Relaxed point defects in CsTiAlO4 (Pna21)

Each is one defect in a periodic cell, named by the atoms that it adds and removes. Nearby atoms may have rearranged, and its site needn't be the most stable one. Unless it was free, the lattice is the bulk crystal's, which may come from another functional.

One interstitial H atom (Al8Cs8HO32Ti8, charge +1), loosely relaxed in HSE06:
57
Lattice="9.0702 0 5.7121 -9.0702 0 5.7121 0 -9.9058 5.7121" pbc="T T T"
O -2.335 -0.294 2.647
O 2.338 -0.347 2.758
Cs -0.041 -6.915 4.269
Al -2.768 -4.115 4.297
Ti 2.77 -4.123 4.311
Ti -1.784 -0.794 4.273
Al 1.778 -0.829 4.328
O 0.032 -0.524 4.54
O -2.178 -2.49 4.626
O 2.082 -2.495 4.697
O 2.231 -5.29 5.592
O -2.203 -5.19 5.566
Cs -4.545 -2.016 7.021
Cs 4.589 -2.034 6.989
O -0.016 -9.164 7.1
Al -1.757 -9.09 7.109
Cs 0.015 -3.077 7.081
Ti 1.756 -9.132 7.153
O -4.616 -5.865 7.152
O 4.573 -5.877 7.156
Ti -2.838 -5.803 7.153
Al 2.825 -5.834 7.153
O -2.23 -7.459 7.502
O 2.289 -7.458 7.515
O 2.205 -4.757 8.397
O -6.919 -4.72 8.426
O -2.421 -0.192 8.357
O -2.219 -4.696 8.452
O 6.912 -4.669 8.463
O 2.443 -0.223 8.45
Cs -0.036 -6.827 9.775
Cs 4.54 -7.871 9.856
Cs -4.615 -7.828 9.911
Ti -1.729 -0.749 9.946
O 0.039 -0.56 9.851
Al -2.776 -4.072 9.993
Ti 2.78 -4.112 9.99
O -4.524 -4.004 10.014
O 4.559 -4.038 10.016
Al 1.765 -0.783 9.987
O -2.162 -2.459 10.275
O 2.122 -2.462 10.27
O -6.645 -9.705 11.28
O 2.483 -9.686 11.293
O -2.495 -9.62 11.25
O 6.676 -9.607 11.273
O 2.144 -5.198 11.304
O -2.159 -5.114 11.268
H -0.015 -9.855 11.476
O -0.054 -9.402 12.48
Cs 0.026 -3.001 12.669
Al -1.818 -9.091 12.786
Ti 1.802 -9.115 12.841
Ti -2.725 -5.772 12.853
Al 2.715 -5.775 12.854
O -2.014 -7.415 13.142
O 2.105 -7.404 13.171

One interstitial H atom (Al8Cs8HO32Ti8, atomic moments summing to 0.9 μB), loosely relaxed in HSE06:
57
Lattice="9.0702 0 5.7121 -9.0702 0 5.7121 0 -9.9058 5.7121" pbc="T T T"
O -2.376 -0.31 2.608
O 2.358 -0.381 2.769
Cs -0.06 -6.953 4.247
Ti -1.804 -0.807 4.242
Al -2.793 -4.124 4.298
Ti 2.785 -4.095 4.301
Al 1.758 -0.832 4.354
O -0.011 -0.602 4.394
O -2.227 -2.501 4.636
O 2.046 -2.518 4.729
O 2.249 -5.324 5.542
O -2.215 -5.194 5.566
Cs 4.525 -1.949 6.947
Cs -4.543 -2.025 7.017
O -0.017 -9.229 7.095
Al -1.754 -9.115 7.091
Al 2.79 -5.848 7.131
Cs 0.001 -3.005 7.08
Ti 1.757 -9.175 7.176
O -4.608 -5.879 7.16
O 4.538 -5.868 7.16
Ti -2.832 -5.816 7.153
O -2.203 -7.474 7.483
O 2.258 -7.472 7.507
O -2.352 -0.21 8.317
O 2.163 -4.769 8.373
O -6.842 -4.537 8.355
O -2.221 -4.709 8.456
O 6.902 -4.679 8.471
O 2.65 -0.266 8.543
Cs -0.041 -6.885 9.839
O 0.108 -0.567 9.829
Cs 4.443 -7.952 9.918
Cs -4.651 -7.864 9.908
Ti -1.66 -0.744 9.91
Ti 2.754 -4.154 9.981
Al -2.761 -4.054 9.991
O 4.534 -4.078 10.005
O -4.502 -3.922 10.032
Al 1.845 -0.811 9.981
O -2.086 -2.459 10.238
O 2.098 -2.514 10.308
O -2.521 -9.618 11.217
O 6.719 -9.598 11.225
O -6.612 -9.783 11.342
O 2.462 -9.739 11.281
O 2.157 -5.259 11.292
O -2.177 -5.102 11.275
H 0.006 -9.7 11.491
O -0.068 -9.262 12.386
Al -1.81 -9.081 12.734
Cs 0.014 -2.946 12.708
Ti -2.759 -5.764 12.857
Al 2.711 -5.752 12.889
Ti 1.892 -9.042 12.975
O -2.093 -7.42 13.134
O 2.036 -7.262 13.406

One interstitial H atom (Al8Cs8HO32Ti8, charge -1), relaxed in HSE06:
57
Lattice="9.0702 0 5.7121 -9.0702 0 5.7121 0 -9.9058 5.7121" pbc="T T T"
O -2.314 -0.141 2.664
O 2.47 -0.074 2.788
Cs 0.017 -6.859 4.275
Al -2.822 -4.058 4.291
Ti -1.716 -0.745 4.261
O 0.064 -0.716 4.253
Al 1.814 -0.717 4.278
Ti 2.796 -4.081 4.376
O -2.311 -2.409 4.603
O 2.303 -2.361 4.593
O -2.187 -5.081 5.58
O -6.655 -0.364 5.616
O 2.095 -5.079 5.715
O 2.53 -7.572 6.719
Ti 1.842 -9.188 6.975
O 0.057 -9.078 7.036
Cs 0.135 -2.965 7.037
Cs -4.519 -2.091 7.03
Cs 4.619 -1.863 6.996
Al -1.683 -8.995 7.113
O 4.622 -5.896 7.079
O -4.561 -5.773 7.201
Al 2.847 -5.811 7.172
Ti -2.783 -5.704 7.175
O -2.128 -7.349 7.499
H 3.023 -3.982 7.828
O -2.455 -0.153 8.373
O -6.899 -4.707 8.507
O -2.181 -4.566 8.459
O 6.905 -4.623 8.479
O 2.445 -0.196 8.489
O 2.197 -5.871 8.822
Ti 2.744 -4.336 9.74
Cs 4.468 -7.848 9.784
O 1.832 -2.745 9.751
Al 1.705 -1.015 9.862
O -0.011 -0.652 9.897
Cs -4.667 -7.914 9.962
O 4.509 -4.109 10.013
Al -2.753 -4.049 10.034
Ti -1.778 -0.705 9.969
Cs -0.069 -7.049 10.065
O -4.493 -4.148 10.088
O -2.303 -2.387 10.349
O 2.44 -9.615 11.291
O -2.358 -9.536 11.266
O 6.709 -9.492 11.279
O -2.056 -5.067 11.282
O 2.166 -4.999 11.404
Cs 0.121 -3.012 12.564
O 0.005 -9.261 12.81
Al -1.728 -9.058 12.835
Ti 1.765 -9.058 12.876
Ti -2.698 -5.733 12.853
Al 2.754 -5.697 12.878
O -2.015 -7.374 13.177
O 2.175 -7.331 13.181
